Relaxed structures from a DFT study of Ti at the Σ7 (321)[-111] symmetric tilt grain boundary in fcc Rh

They can include metastable forms and reference structures, such as a clean host or a free molecule. Learned potentials proposed many of the starting structures, and made any amorphous part.

A slab (Rh143Ti, net moment 12 μB), relaxed in r2SCAN with the first 24 atoms held:
144
Lattice="8.7772 -4.1051 0 2.1943 8.2103 0 0 0 36.84" pbc="T T F"
Rh 3.808 -0.15 16.514
Rh 1.614 3.955 16.514
Rh 8.196 3.955 16.514
Rh 6.025 -1.67 17.04
Rh 3.83 2.435 17.04
Rh 10.413 2.435 17.04
Rh 8.342 -2.913 17.57
Rh 6.148 1.192 17.57
Rh 3.953 5.297 17.57
Rh 1.571 -0.426 17.893
Rh 8.153 -0.427 17.893
Rh 5.959 3.678 17.893
Rh 4.862 -0.426 18.942
Rh 2.667 3.678 18.942
Rh 9.25 3.678 18.942
Rh 2.856 1.192 19.265
Rh 9.439 1.192 19.265
Rh 7.245 5.297 19.265
Rh 9.316 -1.67 19.795
Rh 7.122 2.435 19.795
Rh 4.927 6.54 19.795
Rh 0.517 -0.15 20.321
Rh 7.099 -0.15 20.321
Rh 4.905 3.955 20.321
Rh 1.696 0.467 6.492
Rh 8.279 0.467 6.492
Rh 6.085 4.572 6.492
Rh 3.846 -1.025 6.951
Rh 1.652 3.08 6.951
Rh 8.235 3.08 6.951
Rh 6.037 -2.503 7.415
Rh 3.843 1.603 7.415
Rh 1.649 5.708 7.415
Rh 6.042 0.14 7.868
Rh 3.848 4.245 7.868
Rh 10.431 4.245 7.868
Rh 8.214 -1.348 8.345
Rh 6.019 2.757 8.345
Rh 3.825 6.862 8.345
Rh 1.636 1.313 8.911
Rh 8.218 1.313 8.911
Rh 6.024 5.418 8.911
Rh 3.849 -0.137 9.418
Rh 1.655 3.968 9.418
Rh 8.238 3.968 9.418
Rh 6.047 -1.598 9.921
Rh 3.853 2.508 9.922
Rh 10.436 2.508 9.922
Rh 8.237 -3.061 10.416
Rh 6.043 1.044 10.416
Rh 3.849 5.149 10.416
Rh 1.642 -0.428 10.938
Rh 8.225 -0.428 10.938
Rh 6.03 3.677 10.938
Rh 1.642 2.211 11.424
Rh 8.225 2.211 11.424
Rh 6.03 6.316 11.424
Rh 3.842 0.739 11.919
Rh 1.648 4.844 11.919
Rh 8.23 4.844 11.919
Rh 6.029 -0.746 12.453
Rh 3.834 3.36 12.454
Rh 10.417 3.36 12.454
Rh 8.234 -2.212 12.944
Rh 6.04 1.893 12.944
Rh 3.846 5.998 12.944
Rh 1.652 0.436 13.453
Rh 8.234 0.436 13.453
Rh 6.04 4.541 13.453
Rh 3.846 -1.023 13.973
Rh 1.652 3.082 13.972
Rh 8.234 3.082 13.972
Rh 6.037 -2.489 14.482
Rh 3.843 1.617 14.482
Rh 1.649 5.722 14.482
Rh 6.024 0.141 15.004
Rh 3.83 4.246 15.003
Rh 10.412 4.246 15.004
Rh 8.221 -1.332 15.466
Rh 6.027 2.773 15.466
Rh 3.832 6.878 15.466
Rh 1.653 1.333 15.987
Rh 8.236 1.333 15.987
Rh 6.041 5.438 15.987
Rh 7.138 -2.774 20.848
Rh 4.944 1.335 20.845
Rh 2.75 5.439 20.846
Rh 4.929 -1.334 21.367
Rh 2.735 2.776 21.369
Rh 9.315 2.772 21.368
Rh 2.738 0.144 21.836
Rh 9.316 0.142 21.834
Rh 7.12 4.245 21.832
Rh 7.134 1.617 22.348
Rh 0.552 1.617 22.352
Rh 4.939 5.722 22.356
Rh 2.75 7.194 22.848
Rh 7.14 -1.027 22.857
Rh 4.94 3.084 22.866
Rh 4.949 0.436 23.381
Rh 2.745 4.541 23.386
Rh 9.332 4.537 23.386
Rh 4.942 -2.213 23.894
Rh 2.747 1.877 23.881
Rh 9.331 1.89 23.896
Rh 2.738 -0.749 24.388
Rh 9.324 -0.742 24.383
Rh 7.124 3.356 24.385
Rh 0.551 0.739 24.923
Rh 7.121 0.735 24.899
Rh 4.93 4.843 24.922
Rh 7.133 -1.895 25.409
Rh 4.93 2.217 25.416
Rh 2.739 6.314 25.416
Rh 4.945 -0.417 25.89
Rh 2.737 3.69 25.909
Rh 9.328 3.666 25.9
Rh 2.748 1.041 26.417
Rh 9.351 1.045 26.442
Rh 7.138 5.145 26.418
Rh 9.341 -1.566 26.911
Rh 7.165 2.494 26.911
Rh 4.935 6.603 26.918
Rh 0.557 -0.154 27.431
Rh 7.135 -0.139 27.416
Rh 4.923 3.975 27.422
Rh 7.12 -2.792 27.921
Rh 4.928 1.313 27.919
Ti 2.775 5.442 28.01
Rh 4.919 -1.347 28.473
Rh 2.724 2.764 28.473
Rh 9.32 2.76 28.483
Rh 2.739 0.113 28.973
Rh 9.322 0.139 28.966
Rh 7.123 4.248 28.964
Rh 0.545 1.61 29.408
Rh 7.134 1.604 29.411
Rh 4.939 5.714 29.437
Rh 7.097 -1.037 29.891
Rh 4.928 3.088 29.878
Rh 2.748 7.194 29.896
Rh 4.973 0.47 30.336
Rh 2.771 4.565 30.327
Rh 9.345 4.58 30.338

A slab (Rh143Ti, net moment 11.5 μB), relaxed in r2SCAN with the first 24 atoms held:
144
Lattice="8.7772 -4.1051 0 2.1943 8.2103 0 0 0 36.84" pbc="T T F"
Rh 3.808 -0.15 16.514
Rh 1.614 3.955 16.514
Rh 8.196 3.955 16.514
Rh 6.025 -1.67 17.04
Rh 3.83 2.435 17.04
Rh 10.413 2.435 17.04
Rh 8.342 -2.913 17.57
Rh 6.148 1.192 17.57
Rh 3.953 5.297 17.57
Rh 1.571 -0.426 17.893
Rh 8.153 -0.427 17.893
Rh 5.959 3.678 17.893
Rh 4.862 -0.426 18.942
Rh 2.667 3.678 18.942
Rh 9.25 3.678 18.942
Rh 2.856 1.192 19.265
Rh 9.439 1.192 19.265
Rh 7.245 5.297 19.265
Rh 9.316 -1.67 19.795
Rh 7.122 2.435 19.795
Rh 4.927 6.54 19.795
Rh 0.517 -0.15 20.321
Rh 7.099 -0.15 20.321
Rh 4.905 3.955 20.321
Rh 1.696 0.467 6.492
Rh 8.279 0.467 6.492
Rh 6.084 4.572 6.492
Rh 3.846 -1.025 6.951
Rh 1.651 3.08 6.951
Rh 8.234 3.08 6.951
Rh 6.037 -2.502 7.415
Rh 3.842 1.603 7.415
Rh 1.648 5.708 7.415
Rh 6.041 0.14 7.868
Rh 3.847 4.245 7.868
Rh 10.43 4.245 7.868
Rh 8.213 -1.348 8.345
Rh 6.019 2.757 8.345
Rh 3.825 6.862 8.345
Rh 1.635 1.313 8.911
Rh 8.218 1.313 8.911
Rh 6.024 5.418 8.911
Rh 3.848 -0.137 9.418
Rh 1.654 3.968 9.418
Rh 8.237 3.968 9.418
Rh 6.047 -1.598 9.921
Rh 3.852 2.508 9.921
Rh 10.435 2.508 9.921
Rh 8.237 -3.061 10.416
Rh 6.043 1.044 10.416
Rh 3.848 5.149 10.416
Rh 1.641 -0.428 10.938
Rh 8.224 -0.428 10.938
Rh 6.03 3.677 10.938
Rh 1.641 2.211 11.424
Rh 8.224 2.211 11.424
Rh 6.03 6.316 11.424
Rh 3.841 0.739 11.919
Rh 1.647 4.844 11.919
Rh 8.23 4.844 11.919
Rh 6.028 -0.746 12.453
Rh 3.834 3.359 12.453
Rh 10.417 3.359 12.453
Rh 8.234 -2.212 12.944
Rh 6.04 1.893 12.944
Rh 3.845 5.998 12.944
Rh 1.651 0.436 13.453
Rh 8.234 0.436 13.453
Rh 6.04 4.541 13.453
Rh 3.846 -1.023 13.973
Rh 1.651 3.082 13.972
Rh 8.234 3.082 13.972
Rh 6.037 -2.489 14.482
Rh 3.843 1.616 14.482
Rh 1.649 5.721 14.482
Rh 6.024 0.14 15.004
Rh 3.829 4.245 15.004
Rh 10.412 4.246 15.004
Rh 8.221 -1.332 15.466
Rh 6.027 2.773 15.466
Rh 3.832 6.878 15.466
Rh 1.652 1.333 15.987
Rh 8.236 1.332 15.986
Rh 6.041 5.438 15.988
Rh 7.138 -2.769 20.843
Rh 4.942 1.332 20.848
Rh 2.75 5.436 20.847
Rh 4.932 -1.331 21.372
Rh 2.736 2.772 21.37
Rh 9.326 2.776 21.372
Rh 2.733 0.141 21.828
Rh 9.314 0.14 21.834
Rh 7.121 4.247 21.829
Rh 7.14 1.625 22.33
Rh 0.548 1.617 22.355
Rh 4.942 5.718 22.35
Rh 7.135 -1.021 22.867
Rh 4.944 3.078 22.866
Rh 2.751 7.185 22.861
Rh 4.942 0.433 23.388
Rh 2.747 4.539 23.388
Rh 9.329 4.526 23.372
Rh 4.946 -2.21 23.891
Rh 2.75 1.891 23.897
Rh 9.33 1.888 23.898
Rh 2.723 -0.751 24.369
Rh 9.313 -0.746 24.387
Rh 7.13 3.359 24.383
Rh 0.55 0.742 24.919
Rh 7.134 0.737 24.921
Rh 4.944 4.843 24.919
Rh 7.13 -1.886 25.413
Rh 4.942 2.204 25.416
Rh 2.755 6.327 25.405
Rh 4.954 -0.426 25.912
Rh 2.737 3.674 25.901
Rh 9.322 3.676 25.903
Rh 2.774 1.034 26.419
Rh 9.316 1.033 26.428
Rh 7.147 5.178 26.414
Rh 9.322 -1.59 26.913
Rh 7.147 2.502 26.919
Rh 4.95 6.614 26.916
Rh 0.562 -0.139 27.413
Rh 4.946 3.969 27.42
Ti 7.139 -0.134 27.477
Rh 7.118 -2.779 27.922
Rh 4.948 1.305 27.93
Rh 2.731 5.412 27.921
Rh 4.915 -1.341 28.485
Rh 9.309 2.724 28.501
Rh 2.706 2.766 28.499
Rh 2.745 0.145 28.958
Rh 9.335 0.135 28.967
Rh 7.138 4.25 28.952
Rh 0.537 1.614 29.415
Rh 7.144 1.581 29.419
Rh 4.933 5.698 29.433
Rh 7.134 -1.026 29.863
Rh 4.944 3.079 29.882
Rh 2.749 7.184 29.879
Rh 4.993 0.47 30.339
Rh 9.375 4.54 30.326
Rh 2.836 4.578 30.356

A slab (Rh143Ti, net moment 10 μB), relaxed in r2SCAN with the first 24 atoms held:
144
Lattice="8.7772 -4.1051 0 2.1943 8.2103 0 0 0 36.84" pbc="T T F"
Rh 3.808 -0.15 16.514
Rh 1.614 3.955 16.514
Rh 8.196 3.955 16.514
Rh 6.025 -1.67 17.04
Rh 3.83 2.435 17.04
Rh 10.413 2.435 17.04
Rh 8.342 -2.913 17.57
Rh 6.148 1.192 17.57
Rh 3.953 5.297 17.57
Rh 1.571 -0.426 17.893
Rh 8.153 -0.427 17.893
Rh 5.959 3.678 17.893
Rh 4.862 -0.426 18.942
Rh 2.667 3.678 18.942
Rh 9.25 3.678 18.942
Rh 2.856 1.192 19.265
Rh 9.439 1.192 19.265
Rh 7.245 5.297 19.265
Rh 9.316 -1.67 19.795
Rh 7.122 2.435 19.795
Rh 4.927 6.54 19.795
Rh 0.517 -0.15 20.321
Rh 7.099 -0.15 20.321
Rh 4.905 3.955 20.321
Rh 1.695 0.467 6.492
Rh 8.278 0.467 6.492
Rh 6.084 4.572 6.492
Rh 3.845 -1.025 6.951
Rh 1.651 3.08 6.951
Rh 8.234 3.08 6.951
Rh 6.036 -2.502 7.415
Rh 3.842 1.603 7.415
Rh 1.648 5.708 7.415
Rh 6.041 0.14 7.868
Rh 3.847 4.245 7.868
Rh 10.43 4.245 7.868
Rh 8.213 -1.348 8.345
Rh 6.019 2.757 8.345
Rh 3.824 6.862 8.345
Rh 1.635 1.313 8.911
Rh 8.218 1.313 8.911
Rh 6.023 5.418 8.911
Rh 3.848 -0.137 9.418
Rh 1.654 3.969 9.418
Rh 8.237 3.968 9.418
Rh 6.047 -1.597 9.921
Rh 3.852 2.508 9.921
Rh 10.435 2.508 9.921
Rh 8.237 -3.061 10.416
Rh 6.042 1.044 10.416
Rh 3.848 5.149 10.416
Rh 1.641 -0.428 10.938
Rh 8.224 -0.428 10.938
Rh 6.03 3.678 10.938
Rh 1.641 2.211 11.424
Rh 8.224 2.211 11.424
Rh 6.03 6.316 11.424
Rh 3.841 0.739 11.919
Rh 1.647 4.844 11.919
Rh 8.23 4.844 11.919
Rh 6.028 -0.746 12.453
Rh 3.834 3.36 12.453
Rh 10.417 3.36 12.453
Rh 8.234 -2.212 12.944
Rh 6.039 1.893 12.944
Rh 3.845 5.998 12.944
Rh 1.651 0.436 13.453
Rh 8.234 0.436 13.453
Rh 6.04 4.541 13.453
Rh 3.846 -1.023 13.972
Rh 1.651 3.082 13.972
Rh 8.234 3.082 13.972
Rh 6.037 -2.489 14.482
Rh 3.843 1.616 14.482
Rh 1.648 5.722 14.482
Rh 6.024 0.14 15.004
Rh 3.829 4.245 15.004
Rh 10.412 4.246 15.004
Rh 8.221 -1.332 15.466
Rh 6.026 2.773 15.466
Rh 3.832 6.878 15.466
Rh 1.653 1.333 15.986
Rh 8.236 1.333 15.987
Rh 6.041 5.438 15.987
Rh 7.139 -2.773 20.846
Rh 4.943 1.333 20.85
Rh 2.749 5.438 20.846
Rh 4.929 -1.333 21.367
Rh 2.735 2.77 21.37
Rh 9.316 2.771 21.369
Rh 2.732 0.14 21.833
Rh 9.313 0.138 21.831
Rh 7.12 4.243 21.831
Rh 0.553 1.616 22.356
Rh 7.133 1.614 22.353
Rh 4.945 5.724 22.357
Rh 7.138 -1.025 22.858
Rh 4.941 3.082 22.867
Rh 2.747 7.187 22.862
Rh 4.941 0.435 23.385
Rh 2.751 4.548 23.359
Rh 9.333 4.535 23.38
Rh 4.946 -2.215 23.891
Rh 2.747 1.896 23.898
Rh 9.332 1.887 23.894
Rh 2.734 -0.76 24.374
Rh 9.324 -0.748 24.386
Rh 7.123 3.354 24.385
Rh 0.552 0.736 24.919
Rh 7.131 0.731 24.921
Rh 4.938 4.837 24.922
Rh 7.117 -1.902 25.397
Rh 4.928 2.205 25.421
Rh 2.739 6.312 25.42
Rh 4.93 -0.427 25.901
Rh 2.739 3.674 25.909
Rh 9.324 3.673 25.897
Rh 9.338 1.031 26.425
Rh 2.75 1.055 26.426
Rh 7.15 5.159 26.415
Rh 9.358 -1.598 26.929
Rh 7.144 2.501 26.915
Rh 4.951 6.61 26.912
Rh 7.156 -0.157 27.416
Rh 0.563 -0.115 27.425
Rh 4.93 3.958 27.415
Rh 7.124 -2.796 27.923
Rh 4.915 1.31 27.936
Rh 2.728 5.397 27.942
Rh 4.915 -1.351 28.483
Rh 9.303 2.751 28.486
Ti 2.767 2.762 28.569
Rh 7.141 4.246 28.948
Rh 2.731 0.146 28.961
Rh 9.322 0.123 28.955
Rh 0.572 1.593 29.437
Rh 7.113 1.603 29.422
Rh 4.92 5.657 29.432
Rh 7.132 -1.03 29.879
Rh 4.955 3.075 29.894
Rh 2.74 7.199 29.875
Rh 4.962 0.465 30.339
Rh 2.772 4.487 30.345
Rh 9.335 4.564 30.339

A slab (Rh143Ti, net moment 10.3 μB), relaxed in r2SCAN with the first 24 atoms held:
144
Lattice="8.7772 -4.1051 0 2.1943 8.2103 0 0 0 36.84" pbc="T T F"
Rh 3.808 -0.15 16.514
Rh 1.614 3.955 16.514
Rh 8.196 3.955 16.514
Rh 6.025 -1.67 17.04
Rh 3.83 2.435 17.04
Rh 10.413 2.435 17.04
Rh 8.342 -2.913 17.57
Rh 6.148 1.192 17.57
Rh 3.953 5.297 17.57
Rh 1.571 -0.426 17.893
Rh 8.153 -0.427 17.893
Rh 5.959 3.678 17.893
Rh 4.862 -0.426 18.942
Rh 2.667 3.678 18.942
Rh 9.25 3.678 18.942
Rh 2.856 1.192 19.265
Rh 9.439 1.192 19.265
Rh 7.245 5.297 19.265
Rh 9.316 -1.67 19.795
Rh 7.122 2.435 19.795
Rh 4.927 6.54 19.795
Rh 0.517 -0.15 20.321
Rh 7.099 -0.15 20.321
Rh 4.905 3.955 20.321
Rh 1.696 0.467 6.492
Rh 8.279 0.467 6.492
Rh 6.084 4.572 6.492
Rh 3.846 -1.025 6.951
Rh 1.651 3.08 6.951
Rh 8.234 3.08 6.951
Rh 6.037 -2.502 7.415
Rh 3.842 1.603 7.415
Rh 1.648 5.708 7.415
Rh 6.041 0.14 7.868
Rh 3.847 4.246 7.868
Rh 10.43 4.245 7.868
Rh 8.213 -1.348 8.345
Rh 6.019 2.757 8.345
Rh 3.825 6.862 8.345
Rh 1.635 1.313 8.911
Rh 8.218 1.313 8.911
Rh 6.023 5.418 8.911
Rh 3.848 -0.137 9.418
Rh 1.654 3.969 9.418
Rh 8.237 3.969 9.418
Rh 6.047 -1.597 9.922
Rh 3.852 2.508 9.921
Rh 10.435 2.508 9.921
Rh 8.237 -3.061 10.416
Rh 6.043 1.044 10.416
Rh 3.848 5.149 10.416
Rh 1.641 -0.428 10.938
Rh 8.224 -0.428 10.939
Rh 6.03 3.678 10.938
Rh 1.641 2.211 11.424
Rh 8.224 2.211 11.424
Rh 6.03 6.316 11.424
Rh 3.841 0.739 11.919
Rh 1.647 4.844 11.919
Rh 8.23 4.844 11.919
Rh 6.028 -0.746 12.454
Rh 3.834 3.359 12.453
Rh 10.417 3.36 12.453
Rh 8.234 -2.212 12.944
Rh 6.04 1.893 12.944
Rh 3.845 5.998 12.944
Rh 1.651 0.436 13.453
Rh 8.234 0.436 13.453
Rh 6.04 4.541 13.453
Rh 3.846 -1.023 13.972
Rh 1.652 3.082 13.972
Rh 8.234 3.082 13.973
Rh 6.037 -2.489 14.482
Rh 3.843 1.617 14.482
Rh 1.648 5.722 14.482
Rh 6.024 0.14 15.004
Rh 3.829 4.246 15.004
Rh 10.412 4.246 15.004
Rh 8.221 -1.332 15.466
Rh 6.026 2.773 15.466
Rh 3.832 6.878 15.466
Rh 1.653 1.333 15.987
Rh 8.236 1.332 15.987
Rh 6.041 5.438 15.987
Rh 7.138 -2.771 20.849
Rh 4.943 1.334 20.846
Rh 2.751 5.44 20.853
Rh 4.93 -1.332 21.369
Rh 2.734 2.775 21.37
Rh 9.317 2.773 21.364
Rh 2.732 0.142 21.828
Rh 9.314 0.139 21.834
Rh 7.119 4.244 21.83
Rh 0.551 1.619 22.354
Rh 7.131 1.615 22.354
Rh 4.941 5.72 22.352
Rh 7.14 -1.021 22.868
Rh 4.942 3.081 22.862
Rh 2.751 7.187 22.864
Rh 4.943 0.436 23.378
Rh 2.747 4.541 23.39
Rh 9.331 4.542 23.382
Rh 4.945 -2.218 23.889
Rh 2.744 1.894 23.893
Rh 9.331 1.901 23.868
Rh 2.741 -0.748 24.379
Rh 9.321 -0.745 24.393
Rh 7.128 3.354 24.385
Rh 0.55 0.714 24.9
Rh 7.136 0.739 24.921
Rh 4.939 4.841 24.919
Rh 7.136 -1.895 25.414
Rh 4.933 2.208 25.415
Rh 2.737 6.31 25.416
Rh 4.92 -0.432 25.881
Rh 2.737 3.677 25.906
Rh 9.328 3.674 25.904
Rh 9.338 1.031 26.449
Rh 2.746 1.052 26.419
Rh 7.15 5.15 26.421
Rh 9.335 -1.579 26.943
Rh 7.151 2.497 26.923
Rh 4.961 6.627 26.91
Rh 0.556 -0.135 27.412
Rh 7.144 -0.135 27.429
Rh 4.954 3.966 27.423
Rh 7.131 -2.758 27.937
Rh 4.93 1.296 27.922
Rh 2.735 5.412 27.925
Rh 4.91 -1.346 28.481
Rh 9.305 2.724 28.502
Rh 2.719 2.764 28.478
Rh 2.739 0.147 28.961
Ti 9.325 0.151 29.005
Rh 7.144 4.244 28.959
Rh 0.534 1.615 29.426
Rh 7.123 1.621 29.426
Rh 4.939 5.713 29.414
Rh 7.15 -1.019 29.909
Rh 4.918 3.086 29.889
Rh 2.734 7.162 29.89
Rh 4.986 0.478 30.337
Rh 9.389 4.548 30.344
Rh 2.764 4.581 30.358

A slab (Rh143Ti, net moment 0.7 μB), relaxed in r2SCAN with the first 24 atoms held:
144
Lattice="8.7772 -4.1051 0 2.1943 8.2103 0 0 0 36.84" pbc="T T F"
Rh 3.808 -0.15 16.514
Rh 1.614 3.955 16.514
Rh 8.196 3.955 16.514
Rh 6.025 -1.67 17.04
Rh 3.83 2.435 17.04
Rh 10.413 2.435 17.04
Rh 8.342 -2.913 17.57
Rh 6.148 1.192 17.57
Rh 3.953 5.297 17.57
Rh 1.571 -0.426 17.893
Rh 8.153 -0.427 17.893
Rh 5.959 3.678 17.893
Rh 4.862 -0.426 18.942
Rh 2.667 3.678 18.942
Rh 9.25 3.678 18.942
Rh 2.856 1.192 19.265
Rh 9.439 1.192 19.265
Rh 7.245 5.297 19.265
Rh 9.316 -1.67 19.795
Rh 7.122 2.435 19.795
Rh 4.927 6.54 19.795
Rh 0.517 -0.15 20.321
Rh 7.099 -0.15 20.321
Rh 4.905 3.955 20.321
Rh 1.696 0.467 6.492
Rh 8.279 0.467 6.492
Rh 6.085 4.572 6.492
Rh 3.846 -1.025 6.951
Rh 1.652 3.08 6.951
Rh 8.235 3.08 6.951
Rh 6.037 -2.503 7.415
Rh 3.843 1.603 7.415
Rh 1.649 5.708 7.415
Rh 6.042 0.14 7.868
Rh 3.848 4.245 7.868
Rh 10.431 4.245 7.868
Rh 8.214 -1.348 8.345
Rh 6.019 2.757 8.345
Rh 3.825 6.862 8.345
Rh 1.636 1.313 8.911
Rh 8.218 1.313 8.911
Rh 6.024 5.418 8.911
Rh 3.849 -0.137 9.418
Rh 1.655 3.968 9.418
Rh 8.238 3.968 9.418
Rh 6.047 -1.598 9.921
Rh 3.853 2.508 9.922
Rh 10.436 2.508 9.922
Rh 8.237 -3.061 10.416
Rh 6.043 1.044 10.416
Rh 3.849 5.149 10.416
Rh 1.642 -0.428 10.938
Rh 8.225 -0.428 10.938
Rh 6.03 3.677 10.938
Rh 1.642 2.211 11.424
Rh 8.225 2.211 11.424
Rh 6.03 6.316 11.424
Rh 3.842 0.739 11.919
Rh 1.648 4.844 11.919
Rh 8.23 4.844 11.919
Rh 6.029 -0.746 12.453
Rh 3.834 3.36 12.454
Rh 10.417 3.36 12.454
Rh 8.234 -2.212 12.944
Rh 6.04 1.893 12.944
Rh 3.846 5.998 12.944
Rh 1.652 0.436 13.453
Rh 8.234 0.436 13.453
Rh 6.04 4.541 13.453
Rh 3.846 -1.023 13.973
Rh 1.652 3.082 13.972
Rh 8.234 3.082 13.972
Rh 6.037 -2.489 14.482
Rh 3.843 1.617 14.482
Rh 1.649 5.722 14.482
Rh 6.024 0.141 15.004
Rh 3.83 4.246 15.003
Rh 10.412 4.246 15.004
Rh 8.221 -1.332 15.466
Rh 6.027 2.773 15.466
Rh 3.832 6.878 15.466
Rh 1.653 1.333 15.987
Rh 8.236 1.333 15.987
Rh 6.041 5.438 15.987
Rh 7.138 -2.774 20.848
Rh 4.944 1.335 20.845
Rh 2.75 5.439 20.846
Rh 4.929 -1.334 21.367
Rh 2.735 2.776 21.369
Rh 9.315 2.772 21.368
Rh 2.738 0.144 21.836
Rh 9.316 0.142 21.834
Rh 7.12 4.245 21.832
Rh 7.134 1.617 22.348
Rh 0.552 1.617 22.352
Rh 4.939 5.722 22.356
Rh 2.75 7.194 22.848
Rh 7.14 -1.027 22.857
Rh 4.94 3.084 22.866
Rh 4.949 0.436 23.381
Rh 2.745 4.541 23.386
Rh 9.332 4.537 23.386
Rh 4.942 -2.213 23.894
Rh 2.747 1.877 23.881
Rh 9.331 1.89 23.896
Rh 2.738 -0.749 24.388
Rh 9.324 -0.742 24.383
Rh 7.124 3.356 24.385
Rh 0.551 0.739 24.923
Rh 7.121 0.735 24.899
Rh 4.93 4.843 24.922
Rh 7.133 -1.895 25.409
Rh 4.93 2.217 25.416
Rh 2.739 6.314 25.416
Rh 4.945 -0.417 25.89
Rh 2.737 3.69 25.909
Rh 9.328 3.666 25.9
Rh 2.748 1.041 26.417
Rh 9.351 1.045 26.442
Rh 7.138 5.145 26.418
Rh 9.341 -1.566 26.911
Rh 7.165 2.494 26.911
Rh 4.935 6.603 26.918
Rh 0.557 -0.154 27.431
Rh 7.135 -0.139 27.416
Rh 4.923 3.975 27.422
Rh 7.12 -2.792 27.921
Rh 4.928 1.313 27.919
Ti 2.775 5.442 28.01
Rh 4.919 -1.347 28.473
Rh 2.724 2.764 28.473
Rh 9.32 2.76 28.483
Rh 2.739 0.113 28.973
Rh 9.322 0.139 28.966
Rh 7.123 4.248 28.964
Rh 0.545 1.61 29.408
Rh 7.134 1.604 29.411
Rh 4.939 5.714 29.437
Rh 7.097 -1.037 29.891
Rh 4.928 3.088 29.878
Rh 2.748 7.194 29.896
Rh 4.973 0.47 30.336
Rh 2.771 4.565 30.327
Rh 9.345 4.58 30.338

A slab (Rh143Ti, net moment 1.2 μB), relaxed in r2SCAN with the first 24 atoms held:
144
Lattice="8.7772 -4.1051 0 2.1943 8.2103 0 0 0 36.84" pbc="T T F"
Rh 3.808 -0.15 16.514
Rh 1.614 3.955 16.514
Rh 8.196 3.955 16.514
Rh 6.025 -1.67 17.04
Rh 3.83 2.435 17.04
Rh 10.413 2.435 17.04
Rh 8.342 -2.913 17.57
Rh 6.148 1.192 17.57
Rh 3.953 5.297 17.57
Rh 1.571 -0.426 17.893
Rh 8.153 -0.427 17.893
Rh 5.959 3.678 17.893
Rh 4.862 -0.426 18.942
Rh 2.667 3.678 18.942
Rh 9.25 3.678 18.942
Rh 2.856 1.192 19.265
Rh 9.439 1.192 19.265
Rh 7.245 5.297 19.265
Rh 9.316 -1.67 19.795
Rh 7.122 2.435 19.795
Rh 4.927 6.54 19.795
Rh 0.517 -0.15 20.321
Rh 7.099 -0.15 20.321
Rh 4.905 3.955 20.321
Rh 1.696 0.467 6.492
Rh 8.279 0.467 6.492
Rh 6.084 4.572 6.492
Rh 3.846 -1.025 6.951
Rh 1.651 3.08 6.951
Rh 8.234 3.08 6.951
Rh 6.037 -2.502 7.415
Rh 3.842 1.603 7.415
Rh 1.648 5.708 7.415
Rh 6.041 0.14 7.868
Rh 3.847 4.245 7.868
Rh 10.43 4.245 7.868
Rh 8.213 -1.348 8.345
Rh 6.019 2.757 8.345
Rh 3.825 6.862 8.345
Rh 1.635 1.313 8.911
Rh 8.218 1.313 8.911
Rh 6.024 5.418 8.911
Rh 3.848 -0.137 9.418
Rh 1.654 3.968 9.418
Rh 8.237 3.968 9.418
Rh 6.047 -1.598 9.921
Rh 3.852 2.508 9.921
Rh 10.435 2.508 9.921
Rh 8.237 -3.061 10.416
Rh 6.043 1.044 10.416
Rh 3.848 5.149 10.416
Rh 1.641 -0.428 10.938
Rh 8.224 -0.428 10.938
Rh 6.03 3.677 10.938
Rh 1.641 2.211 11.424
Rh 8.224 2.211 11.424
Rh 6.03 6.316 11.424
Rh 3.841 0.739 11.919
Rh 1.647 4.844 11.919
Rh 8.23 4.844 11.919
Rh 6.028 -0.746 12.453
Rh 3.834 3.359 12.453
Rh 10.417 3.359 12.453
Rh 8.234 -2.212 12.944
Rh 6.04 1.893 12.944
Rh 3.845 5.998 12.944
Rh 1.651 0.436 13.453
Rh 8.234 0.436 13.453
Rh 6.04 4.541 13.453
Rh 3.846 -1.023 13.973
Rh 1.651 3.082 13.972
Rh 8.234 3.082 13.972
Rh 6.037 -2.489 14.482
Rh 3.843 1.616 14.482
Rh 1.649 5.721 14.482
Rh 6.024 0.14 15.004
Rh 3.829 4.245 15.004
Rh 10.412 4.246 15.004
Rh 8.221 -1.332 15.466
Rh 6.027 2.773 15.466
Rh 3.832 6.878 15.466
Rh 1.652 1.333 15.987
Rh 8.236 1.332 15.986
Rh 6.041 5.438 15.988
Rh 7.138 -2.769 20.843
Rh 4.942 1.332 20.848
Rh 2.75 5.436 20.847
Rh 4.932 -1.331 21.372
Rh 2.736 2.772 21.37
Rh 9.326 2.776 21.372
Rh 2.733 0.141 21.828
Rh 9.314 0.14 21.834
Rh 7.121 4.247 21.829
Rh 7.14 1.625 22.33
Rh 0.548 1.617 22.355
Rh 4.942 5.718 22.35
Rh 7.135 -1.021 22.867
Rh 4.944 3.078 22.866
Rh 2.751 7.185 22.861
Rh 4.942 0.433 23.388
Rh 2.747 4.539 23.388
Rh 9.329 4.526 23.372
Rh 4.946 -2.21 23.891
Rh 2.75 1.891 23.897
Rh 9.33 1.888 23.898
Rh 2.723 -0.751 24.369
Rh 9.313 -0.746 24.387
Rh 7.13 3.359 24.383
Rh 0.55 0.742 24.919
Rh 7.134 0.737 24.921
Rh 4.944 4.843 24.919
Rh 7.13 -1.886 25.413
Rh 4.942 2.204 25.416
Rh 2.755 6.327 25.405
Rh 4.954 -0.426 25.912
Rh 2.737 3.674 25.901
Rh 9.322 3.676 25.903
Rh 2.774 1.034 26.419
Rh 9.316 1.033 26.428
Rh 7.147 5.178 26.414
Rh 9.322 -1.59 26.913
Rh 7.147 2.502 26.919
Rh 4.95 6.614 26.916
Rh 0.562 -0.139 27.413
Rh 4.946 3.969 27.42
Ti 7.139 -0.134 27.477
Rh 7.118 -2.779 27.922
Rh 4.948 1.305 27.93
Rh 2.731 5.412 27.921
Rh 4.915 -1.341 28.485
Rh 9.309 2.724 28.501
Rh 2.706 2.766 28.499
Rh 2.745 0.145 28.958
Rh 9.335 0.135 28.967
Rh 7.138 4.25 28.952
Rh 0.537 1.614 29.415
Rh 7.144 1.581 29.419
Rh 4.933 5.698 29.433
Rh 7.134 -1.026 29.863
Rh 4.944 3.079 29.882
Rh 2.749 7.184 29.879
Rh 4.993 0.47 30.339
Rh 9.375 4.54 30.326
Rh 2.836 4.578 30.356
